Relaxed structures: Cs2SrSe2O8

In Cs2SrSe2O8, every Se atom was replaced by S or Te. Each began in the structure of Cs2SrSe2O8, and the atoms and the lattice relaxed within its symmetry.

Cs2SrSe2O8 (R-3m), relaxed in MS0 (VASP):
{"group": "R-3m", "cell": {"a": 5.927, "c": 23.496}, "sites": [["Cs", "6c", 0, 0, 0.2001], ["O", "6c", 0, 0, 0.3215], ["O", "18h", 0.0252, 0.5126, 0.2511], ["Se", "6c", 0, 0, 0.3919], ["Sr", "3a", 0, 0, 0]]}

Cs2SrSe2O8 (R-3m), relaxed in LDA (SIESTA):
{"group": "R-3m", "cell": {"a": 5.706, "c": 22.838}, "sites": [["Cs", "6c", 0, 0, 0.1992], ["O", "6c", 0, 0, 0.3204], ["O", "18h", 0.009, 0.5045, 0.2477], ["Se", "6c", 0, 0, 0.394], ["Sr", "3a", 0, 0, 0]]}

Cs2SrS2O8 (R-3m), relaxed in HSE06 (VASP) (doubtful: two programs disagree under PBEsol):
{"group": "R-3m", "cell": {"a": 5.708, "c": 23.569}, "sites": [["Cs", "6c", 0, 0, 0.2053], ["O", "6c", 0, 0, 0.3285], ["O", "18h", 0.0519, 0.526, 0.2552], ["S", "6c", 0, 0, 0.3903], ["Sr", "3a", 0, 0, 0]]}

Cs2SrS2O8 (R-3m), relaxed in r2SCAN (VASP) (doubtful: two programs disagree under PBEsol):
{"group": "R-3m", "cell": {"a": 5.674, "c": 23.219}, "sites": [["Cs", "6c", 0, 0, 0.2026], ["O", "6c", 0, 0, 0.3282], ["O", "18h", 0.0485, 0.5243, 0.2536], ["S", "6c", 0, 0, 0.3914], ["Sr", "3a", 0, 0, 0]]}

Cs2SrS2O8 (R-3m), relaxed in MS0 (VASP):
{"group": "R-3m", "cell": {"a": 5.712, "c": 23.404}, "sites": [["Cs", "6c", 0, 0, 0.2037], ["O", "6c", 0, 0, 0.3284], ["O", "18h", 0.05, 0.525, 0.2542], ["S", "6c", 0, 0, 0.391], ["Sr", "3a", 0, 0, 0]]}

Cs2SrS2O8 (R-3m), relaxed in LDA (SIESTA):
{"group": "R-3m", "cell": {"a": 5.486, "c": 22.581}, "sites": [["Cs", "6c", 0, 0, 0.2016], ["O", "6c", 0, 0, 0.3273], ["O", "18h", 0.0358, 0.5179, 0.2508], ["S", "6c", 0, 0, 0.3931], ["Sr", "3a", 0, 0, 0]]}

Cs2SrTe2O8 (R-3m), unstable to distortion according to a learned potential, relaxed in PBEsol (GPAW) (doubtful: two programs disagree under PBEsol):
{"group": "R-3m", "cell": {"a": 6.102, "c": 23.099}, "sites": [["Cs", "6c", 0, 0, 0.1946], ["O", "6c", 0, 0, 0.3137], ["O", "18h", 0.0052, 0.5026, 0.2492], ["Sr", "3a", 0, 0, 0], ["Te", "6c", 0, 0, 0.3921]]}

Cs2SrTe2O8 (R-3m), unstable to distortion according to a learned potential, relaxed in r2SCAN (VASP) (doubtful: two programs disagree under PBEsol):
{"group": "R-3m", "cell": {"a": 6.144, "c": 23.299}, "sites": [["Cs", "6c", 0, 0, 0.1944], ["O", "6c", 0, 0, 0.3142], ["O", "18h", 0.0074, 0.5037, 0.2498], ["Sr", "3a", 0, 0, 0], ["Te", "6c", 0, 0, 0.3919]]}

Cs2SrTe2O8 (R-3m), unstable to distortion according to a learned potential, relaxed in MS0 (VASP):
{"group": "R-3m", "cell": {"a": 6.204, "c": 23.382}, "sites": [["Cs", "6c", 0, 0, 0.1946], ["O", "6c", 0, 0, 0.3137], ["O", "18h", 0.0074, 0.5037, 0.25], ["Sr", "3a", 0, 0, 0], ["Te", "6c", 0, 0, 0.3916]]}

Cs2SrTe2O8 (R-3m), held on the lattice of Cs2SrSe2O8, relaxed in HSE06 (VASP) (doubtful: two programs disagree under PBEsol):
{"group": "R-3m", "cell": {"a": 5.93, "c": 23.452}, "sites": [["Cs", "6c", 0, 0, 0.1958], ["O", "6c", 0, 0, 0.316], ["O", "18h", 0.0004, 0.5002, 0.2489], ["Sr", "3a", 0, 0, 0], ["Te", "6c", 0, 0, 0.3927]]}

Cs2SrTe2O8 (R-3m), held on the lattice of Cs2SrSe2O8, relaxed in PBEsol (GPAW) (doubtful: two programs disagree under PBEsol):
{"group": "R-3m", "cell": {"a": 5.845, "c": 23.182}, "sites": [["Cs", "6c", 0, 0, 0.1957], ["O", "6c", 0, 0, 0.3153], ["O", "18h", 0.0065, 0.5032, 0.7526], ["Sr", "3a", 0, 0, 0], ["Te", "6c", 0, 0, 0.3935]]}

Cs2SrTe2O8 (R-3m), held on the lattice of Cs2SrSe2O8, relaxed in r2SCAN (VASP) (doubtful: two programs disagree under PBEsol):
{"group": "R-3m", "cell": {"a": 5.879, "c": 23.328}, "sites": [["Cs", "6c", 0, 0, 0.1954], ["O", "6c", 0, 0, 0.3156], ["O", "18h", 0.0044, 0.5022, 0.7521], ["Sr", "3a", 0, 0, 0], ["Te", "6c", 0, 0, 0.3934]]}

Cs2SrTe2O8 (R-3m), held on the lattice of Cs2SrSe2O8, relaxed in MS0 (VASP):
{"group": "R-3m", "cell": {"a": 5.927, "c": 23.491}, "sites": [["Cs", "6c", 0, 0, 0.1958], ["O", "6c", 0, 0, 0.3154], ["O", "18h", 0.0047, 0.5024, 0.7519], ["Sr", "3a", 0, 0, 0], ["Te", "6c", 0, 0, 0.3932]]}
